Relaxed point defects in HfMgK2Te4 (P2/m)

Each is one defect in a periodic cell, named by the atoms that it adds and removes. Nearby atoms may have rearranged, and its site needn't be the most stable one. Unless it was free, the lattice is the bulk crystal's, which may come from another functional.

One K vacancy (Hf12K23Mg12Te48, charge -1), relaxed in r2SCAN+rVV10:
95
Lattice="9.9493 -8.51 -8.033 9.9493 8.51 -8.033 2.4981 0 16.0914" pbc="T T T"
K 14.935 -4.24 -12.06
Te 16.25 -2.12 -9.652
Te 16.251 2.121 -9.652
Te 12.392 -4.247 -9.614
Te 12.387 0 -9.608
Te 19.875 0 -9.556
Te 12.392 4.247 -9.614
Hf 9.97 -4.3 -8.021
Mg 13.694 -2.124 -8.03
Hf 9.951 0 -8.036
Hf 17.454 0 -8.035
Mg 13.694 2.124 -8.03
Hf 9.97 4.299 -8.022
Te 14.976 -4.259 -6.461
Te 14.987 0 -6.451
Te 14.976 4.258 -6.461
Te 11.158 -6.418 -6.432
Te 11.139 -2.141 -6.417
Te 18.582 -2.14 -6.385
Te 11.139 2.141 -6.417
Te 18.582 2.141 -6.385
Te 11.157 6.417 -6.432
K 8.801 -6.442 -4.003
K 12.439 -4.362 -4.008
K 8.725 -2.137 -4.013
K 16.154 -2.138 -4.003
K 4.98 0 -4.02
K 12.44 0 -4.008
K 19.897 0 -3.996
K 8.726 2.138 -4.013
K 16.154 2.138 -4.003
K 12.439 4.362 -4.008
K 8.8 6.442 -4.003
Te 9.901 -4.258 -1.557
Te 6.295 -2.136 -1.633
Te 13.739 -2.143 -1.599
Te 2.429 -0.001 -1.603
Te 9.894 0 -1.564
Te 17.353 0 -1.562
Te 6.295 2.136 -1.633
Te 13.739 2.144 -1.599
Te 9.901 4.259 -1.557
Mg 11.194 -6.386 0.032
Hf 7.463 -4.254 0.006
Hf 14.91 -4.3 0.005
Mg 3.734 -2.122 -0.015
Mg 11.185 -2.126 0.014
Mg 18.659 -2.131 0.019
Hf 0.022 0 0.004
Hf 7.426 0 0.018
Hf 14.926 0 0.019
Mg 3.734 2.121 -0.015
Mg 11.185 2.127 0.014
Mg 18.659 2.131 0.019
Hf 7.463 4.255 0.006
Hf 14.91 4.301 0.006
Mg 11.194 6.387 0.032
Te 5.006 0 1.54
Te 12.49 -4.247 1.599
Te 8.628 -2.122 1.634
Te 16.104 -2.13 1.629
Te 12.49 0.001 1.591
Te 19.968 0 1.585
Te 8.627 2.123 1.633
Te 16.105 2.13 1.63
Te 12.49 4.248 1.599
K 13.688 -6.367 4.038
K 9.944 -4.24 4.045
K 6.13 -2.068 4.02
K 13.689 -2.122 4.038
K 9.942 0 4.045
K 17.433 0.001 4.028
K 6.129 2.068 4.02
K 13.689 2.122 4.038
K 9.944 4.24 4.045
K 17.433 4.241 4.031
K 13.688 6.368 4.037
Te 11.257 -6.382 6.43
Te 3.772 -2.092 6.449
Te 11.272 -2.13 6.445
Te 3.772 2.092 6.45
Te 11.272 2.129 6.445
Te 11.257 6.382 6.43
Te 7.399 -4.243 6.474
Te 7.409 0 6.492
Te 7.399 4.243 6.474
Hf 4.959 0 8.047
Mg 8.719 -2.131 8.057
Mg 8.718 2.131 8.057
Te 10.03 -4.267 9.635
Te 2.548 0 9.65
Te 10.023 0 9.638
Te 10.03 4.267 9.635
Te 6.172 -2.128 9.68
Te 6.171 2.13 9.68

Mg in place of one Hf atom (Hf11K24Mg13Te48, charge -2), relaxed in r2SCAN+rVV10:
96
Lattice="9.9493 -8.51 -8.033 9.9493 8.51 -8.033 2.4981 0 16.0914" pbc="T T T"
Te 12.395 -4.22 -9.63
Te 16.244 -2.124 -9.642
Te 12.39 0 -9.625
Te 19.851 0 -9.598
Te 16.244 2.124 -9.641
Te 12.395 4.22 -9.629
Hf 9.948 -4.339 -8.033
Mg 13.653 -2.125 -8.029
Hf 9.949 0 -8.033
Hf 17.423 0 -8.022
Mg 13.653 2.126 -8.028
Hf 9.949 4.34 -8.033
Te 14.997 -4.26 -6.466
Te 14.992 0 -6.452
Te 14.998 4.26 -6.465
Te 11.169 -6.291 -6.37
Te 11.131 -2.114 -6.426
Te 11.131 2.114 -6.426
Te 11.169 6.292 -6.369
K 8.706 -6.4 -4.054
K 8.707 6.401 -4.054
K 4.974 -4.255 -4.017
K 12.446 -4.22 -4.017
K 8.733 -2.125 -4.01
K 16.171 -2.138 -4.009
K 4.979 0 -4.006
K 12.434 0 -4.028
K 8.733 2.126 -4.01
K 16.171 2.138 -4.009
K 12.447 4.221 -4.016
K 4.974 4.255 -4.017
K 19.928 0 -3.943
Te 13.735 -6.388 -1.612
Te 9.902 -4.269 -1.566
Te 6.3 -2.135 -1.606
Te 13.735 -2.128 -1.605
Te 2.506 0 -1.581
Te 9.91 0 -1.555
Te 17.321 0 -1.579
Te 6.3 2.135 -1.606
Te 13.735 2.129 -1.605
Te 9.902 4.269 -1.566
Te 13.735 6.388 -1.612
Mg 11.198 -6.386 0.013
Hf 7.469 -4.257 0.013
Hf 14.927 -4.257 0.013
Mg 3.651 -2.106 -0.006
Mg 11.198 -2.135 0.013
Mg 18.744 -2.106 0.032
Mg 0 0.001 0
Hf 7.446 0 0.014
Hf 14.95 0 0.011
Mg 3.651 2.106 -0.007
Mg 11.198 2.135 0.013
Mg 18.744 2.106 0.032
Hf 7.468 4.257 0.012
Hf 14.927 4.258 0.012
Mg 11.198 6.386 0.012
Te 8.661 -6.388 1.637
Te 12.494 -4.269 1.591
Te 8.661 -2.128 1.63
Te 16.096 -2.135 1.631
Te 5.076 0 1.603
Te 12.486 0 1.58
Te 19.89 0 1.606
Te 8.66 2.129 1.629
Te 16.095 2.135 1.631
Te 12.493 4.269 1.591
Te 8.66 6.387 1.637
K 9.949 -4.221 4.042
K 6.225 -2.138 4.033
K 13.663 -2.125 4.035
K 2.468 0.001 3.968
K 17.417 0 4.031
K 6.225 2.138 4.033
K 13.662 2.126 4.035
K 9.95 4.221 4.042
K 13.689 -6.401 4.079
K 9.962 0.001 4.054
K 13.689 6.401 4.079
Te 11.226 -6.291 6.394
Te 11.227 6.292 6.394
Te 7.398 -4.26 6.489
Te 11.265 -2.114 6.451
Te 7.404 0.001 6.478
Te 11.265 2.114 6.452
Te 7.398 4.26 6.49
Hf 4.972 0 8.047
Mg 8.743 -2.125 8.053
Mg 8.743 2.126 8.054
Te 2.545 0 9.623
Te 10 -4.219 9.654
Te 6.152 -2.123 9.666
Te 10.006 0 9.65
Te 6.152 2.124 9.666
Te 10.001 4.221 9.655
